Relaxed surfaces of SrPtO3 (Pnma)

Miller indices refer to the conventional cell with roughly a = 5.4 Å, b = 5.5 Å, c = 9.2 Å. A slab's termination, or an adsorbate's site, needn't be the most stable one. Unless it was free, the lattice is the bulk crystal's, which may come from another functional.

A (111) slab (36 O, 12 Pt and 12 Sr atoms), relaxed in r2SCAN with the first 22 atoms held:
60
Lattice="7.8422 0 0 -3.8724 9.8868 0 0 0 26.2457" pbc="T T F"
O 5.442 0.225 11.347
O 2.475 7.723 11.299
O 6.175 3.443 11.647
O 5.269 5.832 11.695
Pt 4.292 4.084 11.991
O 3.285 2.338 12.321
O 2.392 4.732 12.357
O -0.415 7.989 12.566
Pt 1.468 8.679 12.797
Sr 1.847 0.337 13.004
Sr -0.056 5.293 12.974
O 3.368 9.39 13.018
Sr 5.801 1.776 13.59
O 0.407 2.61 13.575
Sr 3.832 6.706 13.62
Pt 2.308 3.32 13.797
O 4.191 4.01 14.028
O 1.383 7.267 14.237
O 0.491 9.662 14.272
Pt -0.517 7.915 14.602
O -1.494 6.168 14.899
O -2.4 8.557 14.946
O 1.457 0.382 7.223
O 2.236 4.913 8.271
O 1.298 7.402 8.265
Pt 0.535 5.695 8.515
O -0.5 3.892 8.839
O -1.441 6.349 8.835
Pt 1.382 0.345 8.967
O 3.399 9.526 8.974
Sr 3.666 6.814 9.081
O 3.18 0.988 9.389
Sr 5.735 1.892 9.476
Sr 1.963 3.246 10.037
O 4.403 4.146 9.972
Sr -0.088 8.374 10.031
Pt -1.564 4.901 10.199
O 0.274 5.603 10.464
O -2.51 8.91 10.537
O 0.507 1.277 10.594
Pt 3.447 9.46 10.964
O 2.218 1.857 15.246
O 1.308 4.251 15.339
Pt 0.276 2.526 15.6
O 6.356 3.386 15.712
O 7.112 0.798 15.925
O 3.557 6.452 15.925
Sr 3.99 3.909 16.425
Pt -2.509 7.114 16.411
Sr 2.106 8.458 16.366
O -0.534 7.851 16.647
Sr 1.983 0.291 17.099
Sr -0.213 5.103 17.201
Pt 6.031 1.518 17.443
O 0.085 2.334 17.597
O 4.221 1.469 17.773
O 5.21 5.756 17.885
O 4.357 8.039 17.887
Pt 3.407 6.398 18.545
O 1.729 5.834 18.817

A (111) slab (36 O, 12 Pt and 12 Sr atoms), relaxed in r2SCAN:
60
Lattice="7.8422 0 0 -3.8724 9.8868 0 0 0 25.8978" pbc="T T F"
O 6.135 3.393 7.933
O 5.238 5.871 7.924
Pt 4.408 4.168 8.166
O 3.359 9.127 8.426
O 3.382 2.342 8.492
O 2.408 4.817 8.504
O -0.288 8.039 8.634
Sr -0.273 5.25 8.701
Pt 1.625 8.809 8.872
Sr 1.917 0.356 9.069
O 0.438 2.548 9.617
Sr 3.818 6.694 9.717
Sr 5.704 1.908 9.792
Pt 2.301 3.346 9.855
O 4.139 4.059 10.131
O 0.412 9.692 10.262
O 1.399 7.384 10.359
Pt -0.493 7.92 10.63
O -2.413 8.536 10.931
O -1.44 6.163 10.963
O 2.204 1.871 11.306
O 1.264 4.267 11.349
Pt 0.32 2.511 11.637
O 7.164 0.758 11.993
O 6.249 3.157 12.018
O 3.456 6.413 12.228
Pt -2.503 7.13 12.425
Sr 3.778 3.701 12.726
O -0.627 7.865 12.674
Sr 1.839 8.678 12.712
Sr 1.839 0.212 13.186
O 4.304 1.024 13.224
Sr -0.101 5.189 13.172
Pt 6.181 1.76 13.472
O 0.222 2.477 13.67
O 5.271 5.733 13.88
O 4.356 8.132 13.905
Pt 3.358 6.379 14.261
O 2.414 4.623 14.549
O 1.473 7.019 14.592
O 5.117 2.726 14.935
O 6.091 0.354 14.967
Pt 4.171 0.969 15.268
O 2.279 1.506 15.538
O -0.607 9.084 15.636
O -0.461 4.831 15.766
Pt 1.377 5.544 16.042
Sr -2.026 6.981 16.106
Sr -0.14 2.195 16.181
O 3.239 6.341 16.281
Sr 1.761 8.533 16.829
Pt 2.053 0.08 17.025
Sr 3.951 3.64 17.197
O 3.966 0.851 17.264
O 1.27 4.072 17.394
O 0.296 6.548 17.406
O -3.553 9.65 17.471
Pt -0.73 4.722 17.732
O 6.282 3.019 17.973
O 5.385 5.497 17.964
